Relaxed structures: Pm-3m PrCd(100) on Fm-3m ScSb(100)

9 cells of PrCd(100) on 8 of ScSb(100), with [001] along [001]; the film is strained by +1.7% and +1.7% in the plane and −3.4% along its normal. The learned potential PET-MAD placed the film on the substrate, for up to three pairs of terminations. DFT then relaxed up to 6 Å on each side of the interface, with the rest of the substrate held and the rest of the film rigid, and the same atoms of each slab alone.

The interface (27 Cd, 27 Pr, 32 Sb and 32 Sc atoms), relaxed in r2SCAN+rVV10:
118
Lattice="8.3039 8.3039 0 -8.3039 8.3039 0 0 0 34.56" pbc="T T F"
Sb -0.001 0.005 6.553
Sb -4.152 4.157 6.553
Sb -0.001 4.157 6.553
Sb 4.152 4.157 6.553
Sb -4.152 8.309 6.553
Sb 0 8.309 6.553
Sb 4.152 8.309 6.553
Sb 0 12.461 6.553
Sc -2.079 2.085 6.851
Sc 2.073 2.085 6.851
Sc -6.231 6.237 6.851
Sc -2.079 6.237 6.851
Sc 2.073 6.237 6.851
Sc 6.225 6.237 6.851
Sc -2.079 10.389 6.851
Sc 2.073 10.389 6.851
Sc 0.001 0.003 9.588
Sc -4.151 4.155 9.588
Sc 0.001 4.155 9.588
Sc 4.153 4.155 9.588
Sc -4.151 8.307 9.588
Sc 0.001 8.307 9.588
Sc 4.153 8.307 9.588
Sc 0.001 12.459 9.588
Sb -2.076 2.079 9.679
Sb 2.076 2.079 9.679
Sb -6.228 6.231 9.679
Sb -2.076 6.231 9.679
Sb 2.076 6.231 9.679
Sb 6.228 6.231 9.679
Sb -2.076 10.383 9.679
Sb 2.076 10.383 9.679
Sb -4.136 8.308 12.42
Sb 8.288 8.308 12.42
Sb -4.145 4.157 12.533
Sb -0.008 4.155 12.532
Sb -4.145 12.459 12.531
Sb -0.007 12.461 12.533
Sc 2.076 2.09 12.561
Sc -2.047 6.246 12.625
Sc 2.075 6.215 12.604
Sc 6.198 6.246 12.626
Sb 0.047 8.308 12.635
Sb 4.104 8.308 12.635
Sc -2.046 10.37 12.626
Sc 2.076 10.401 12.604
Sc 6.197 10.37 12.626
Sc 2.076 14.526 12.562
Sc -4.201 8.308 15.15
Sc -8.256 8.308 15.15
Sc -0.047 4.077 15.348
Sc -4.106 12.381 15.347
Sc -4.106 4.235 15.351
Sc -0.047 12.538 15.351
Sb -6.229 6.272 15.515
Sc 0.054 8.307 15.528
Sc 4.097 8.307 15.527
Sb -6.229 10.344 15.512
Sb -2.078 6.303 15.681
Sb 6.229 6.302 15.681
Sb -2.079 10.313 15.683
Sb 6.229 10.313 15.682
Sb 2.075 6.039 16.248
Sb 2.075 10.574 16.251
Pr -3.257 8.299 18.344
Pr 7.407 8.299 18.343
Pr 2.075 3.004 18.48
Pr -0.593 5.648 18.499
Pr 4.743 5.647 18.499
Pr -0.592 10.955 18.502
Pr 4.743 10.955 18.502
Pr 2.075 13.596 18.48
Pr 2.077 8.303 18.649
Cd -6.229 8.3 20.051
Cd -0.688 2.8 20.227
Cd -3.464 5.497 20.228
Cd -3.465 11.103 20.228
Cd -0.688 13.801 20.228
Cd 2.075 5.565 20.51
Cd -0.675 8.299 20.454
Cd 4.825 8.3 20.454
Cd 2.075 11.036 20.513
Pr -3.515 8.299 22.082
Pr 7.665 8.3 22.082
Pr 2.075 2.722 22.156
Pr -0.725 5.508 22.19
Pr 4.876 5.509 22.19
Pr -0.726 11.09 22.191
Pr 4.876 11.09 22.192
Pr 2.076 13.878 22.156
Pr 2.075 8.3 22.284
Cd -0.692 2.765 24.009
Cd -3.461 5.533 24.009
Cd 2.075 5.533 24.009
Cd -6.229 8.301 24.009
Cd -0.692 8.301 24.009
Cd 4.843 8.301 24.009
Cd -3.461 11.069 24.009
Cd 2.075 11.069 24.009
Cd -0.693 13.837 24.009
Pr 2.074 2.753 25.963
Pr -0.694 5.521 25.963
Pr 4.842 5.521 25.963
Pr -3.462 8.289 25.963
Pr 2.074 8.289 25.963
Pr 7.61 8.289 25.963
Pr -0.694 11.057 25.963
Pr 4.842 11.057 25.963
Pr 2.074 13.825 25.963
Cd -0.691 2.753 27.773
Cd -3.459 5.521 27.773
Cd 2.077 5.521 27.773
Cd -6.227 8.289 27.773
Cd -0.691 8.289 27.773
Cd 4.845 8.289 27.773
Cd -3.459 11.057 27.773
Cd 2.077 11.057 27.773
Cd -0.691 13.825 27.773

The strained slab of Pm-3m PrCd(100) alone (27 Cd and 27 Pr atoms), relaxed in r2SCAN+rVV10:
54
Lattice="8.3039 8.3039 0 -8.3039 8.3039 0 0 0 23.04" pbc="T T F"
Pr 2.075 2.753 7.025
Pr -0.686 5.517 7.033
Pr 4.849 5.529 7.036
Pr -3.465 8.293 7.032
Pr 2.087 8.291 7.047
Pr 7.619 8.296 7.024
Pr -0.688 11.067 7.044
Pr 4.854 11.059 7.034
Pr 2.078 13.836 7.034
Cd -3.455 5.526 8.748
Cd -0.695 8.288 8.739
Cd -3.466 11.061 8.747
Cd 2.087 11.068 8.749
Cd -0.684 2.751 8.759
Cd 2.08 5.513 8.751
Cd -6.229 8.298 8.759
Cd 4.862 8.296 8.76
Cd -0.688 13.841 8.755
Pr 2.08 2.756 10.647
Pr -0.688 5.524 10.64
Pr 4.848 5.524 10.641
Pr -3.457 8.293 10.641
Pr 2.08 8.291 10.634
Pr 7.619 8.294 10.648
Pr -0.689 11.062 10.635
Pr 4.851 11.063 10.643
Pr 2.081 13.831 10.641
Cd -0.688 2.758 12.49
Cd -3.456 5.526 12.49
Cd 2.08 5.526 12.49
Cd -6.224 8.294 12.49
Cd -0.688 8.294 12.49
Cd 4.848 8.294 12.49
Cd -3.456 11.062 12.49
Cd 2.08 11.062 12.49
Cd -0.688 13.83 12.49
Pr 2.079 2.747 14.443
Pr -0.689 5.515 14.443
Pr 4.847 5.515 14.443
Pr -3.457 8.283 14.443
Pr 2.079 8.283 14.443
Pr 7.615 8.283 14.443
Pr -0.689 11.051 14.443
Pr 4.847 11.051 14.443
Pr 2.079 13.819 14.443
Cd -0.687 2.747 16.254
Cd -3.455 5.515 16.254
Cd 2.081 5.515 16.254
Cd -6.223 8.283 16.254
Cd -0.687 8.283 16.254
Cd 4.849 8.283 16.254
Cd -3.455 11.051 16.254
Cd 2.081 11.051 16.254
Cd -0.687 13.819 16.254

The interface (27 Cd, 27 Pr, 32 Sb and 32 Sc atoms), relaxed in r2SCAN+rVV10:
118
Lattice="8.3039 8.3039 0 -8.3039 8.3039 0 0 0 33.6" pbc="T T F"
Sb -0.001 0.005 6.547
Sb -4.152 4.157 6.547
Sb -0.001 4.157 6.547
Sb 4.152 4.157 6.547
Sb -4.152 8.309 6.547
Sb 0 8.309 6.547
Sb 4.152 8.309 6.547
Sb 0 12.461 6.547
Sc -2.079 2.085 6.845
Sc 2.073 2.085 6.845
Sc -6.231 6.237 6.845
Sc -2.079 6.237 6.845
Sc 2.073 6.237 6.845
Sc 6.225 6.237 6.845
Sc -2.079 10.389 6.845
Sc 2.073 10.389 6.845
Sc 0.001 0.003 9.582
Sc -4.151 4.155 9.582
Sc 0.001 4.155 9.582
Sc 4.153 4.155 9.582
Sc -4.151 8.307 9.582
Sc 0.001 8.307 9.582
Sc 4.153 8.307 9.582
Sc 0.001 12.459 9.582
Sb -2.076 2.079 9.673
Sb 2.076 2.079 9.673
Sb -6.228 6.231 9.673
Sb -2.076 6.231 9.673
Sb 2.076 6.231 9.673
Sb 6.228 6.231 9.673
Sb -2.076 10.383 9.673
Sb 2.076 10.383 9.673
Sb 0.003 0.002 12.507
Sb -4.151 4.158 12.48
Sb 0.003 4.155 12.507
Sb -0.002 8.306 12.507
Sb 4.152 8.303 12.48
Sb -0.002 12.459 12.507
Sc -2.073 2.079 12.574
Sb 4.152 4.178 12.551
Sc -6.228 6.229 12.602
Sc -2.075 6.229 12.601
Sc 2.076 6.233 12.601
Sc 6.229 6.233 12.602
Sb -4.152 8.284 12.55
Sc -6.207 10.383 12.569
Sc -2.096 10.383 12.57
Sc 2.074 10.383 12.574
Sc 0.004 0.049 15.324
Sc 0.004 4.11 15.323
Sc -4.151 4.16 15.276
Sc 4.152 8.303 15.276
Sc -0.003 8.353 15.325
Sc -0.003 12.414 15.324
Sc 4.152 4.208 15.42
Sc -4.151 8.255 15.419
Sb -6.174 10.383 15.529
Sb -2.129 10.383 15.53
Sb 2.172 10.384 15.619
Sb 6.133 10.383 15.62
Sb -2.006 6.172 15.704
Sb 2.008 6.291 15.704
Sb 2.007 14.476 15.704
Sb -2.007 14.595 15.705
Cd -0.433 2.082 17.802
Cd -4.152 5.626 17.818
Cd 4.151 6.843 17.82
Cd 0.44 10.385 17.806
Cd 1.746 4.321 17.932
Cd -6.557 8.146 17.93
Cd -1.746 8.145 17.93
Cd -1.746 12.625 17.932
Cd -4.153 10.387 18.028
Pr 4.15 10.384 18.637
Pr -1.395 4.904 19.152
Pr 1.392 7.56 19.155
Pr 6.91 7.564 19.151
Pr 1.394 13.212 19.152
Pr 4.152 4.664 20.108
Pr -4.152 7.803 20.108
Pr -1.44 10.385 20.149
Pr 1.439 2.082 20.151
Cd -1.721 2.081 21.086
Cd 1.719 10.388 21.086
Cd -4.153 4.601 21.201
Cd 4.152 7.866 21.201
Cd 1.157 5.085 21.391
Cd -7.147 7.382 21.391
Cd -1.158 7.381 21.39
Cd -1.158 13.391 21.388
Cd -4.153 10.386 21.917
Pr 1.383 2.082 23.316
Pr -1.385 4.85 23.316
Pr 4.151 4.85 23.316
Pr -4.153 7.618 23.316
Pr 1.383 7.618 23.316
Pr 6.919 7.618 23.316
Pr -1.385 10.386 23.316
Pr 4.151 10.386 23.316
Pr 1.383 13.154 23.316
Cd -1.384 2.082 25.309
Cd -4.152 4.849 25.309
Cd 1.384 4.849 25.309
Cd -6.92 7.617 25.309
Cd -1.384 7.617 25.309
Cd 4.152 7.617 25.309
Cd -4.152 10.385 25.309
Cd 1.384 10.385 25.309
Cd -1.384 13.153 25.309
Pr 1.384 2.076 27.038
Pr -1.384 4.844 27.038
Pr 4.152 4.844 27.038
Pr -4.152 7.612 27.038
Pr 1.384 7.612 27.038
Pr 6.92 7.612 27.038
Pr -1.384 10.38 27.038
Pr 4.152 10.38 27.038
Pr 1.384 13.148 27.038

The strained slab of Pm-3m PrCd(100) alone (27 Cd and 27 Pr atoms), relaxed in r2SCAN+rVV10:
54
Lattice="8.3039 8.3039 0 -8.3039 8.3039 0 0 0 23.04" pbc="T T F"
Cd -1.381 2.074 6.914
Cd 1.377 4.841 6.911
Cd -4.157 4.857 6.91
Cd -6.93 7.638 6.913
Cd -1.399 7.613 6.911
Cd 4.157 7.624 6.912
Cd -4.17 10.388 6.914
Cd 1.38 10.397 6.912
Cd -1.393 13.159 6.912
Pr -1.391 4.851 8.742
Pr 4.144 4.854 8.741
Pr -4.16 7.62 8.743
Pr 1.378 7.62 8.733
Pr 6.914 7.619 8.746
Pr -1.391 10.387 8.736
Pr 4.147 10.391 8.739
Pr 1.378 13.161 8.739
Pr 1.377 2.087 8.75
Cd -1.394 2.086 10.662
Cd -4.16 4.854 10.659
Cd 1.377 4.861 10.66
Cd -6.926 7.621 10.663
Cd -1.388 7.622 10.656
Cd 4.141 7.625 10.658
Cd -4.155 10.391 10.66
Cd 1.376 10.389 10.654
Cd -1.391 13.153 10.659
Pr 1.377 2.087 12.506
Pr -1.391 4.854 12.506
Pr 4.144 4.855 12.506
Pr -4.159 7.623 12.506
Pr 1.377 7.623 12.506
Pr 6.912 7.623 12.506
Pr -1.391 10.39 12.506
Pr 4.144 10.39 12.506
Pr 1.377 13.158 12.506
Cd -1.391 2.086 14.499
Cd -4.158 4.854 14.499
Cd 1.377 4.854 14.499
Cd -6.926 7.622 14.499
Cd -1.391 7.622 14.499
Cd 4.146 7.622 14.499
Cd -4.158 10.39 14.499
Cd 1.377 10.39 14.499
Cd -1.391 13.158 14.499
Pr 1.378 2.081 16.228
Pr -1.39 4.848 16.228
Pr 4.146 4.848 16.228
Pr -4.158 7.617 16.228
Pr 1.378 7.617 16.228
Pr 6.913 7.617 16.228
Pr -1.39 10.384 16.228
Pr 4.146 10.384 16.228
Pr 1.378 13.152 16.228
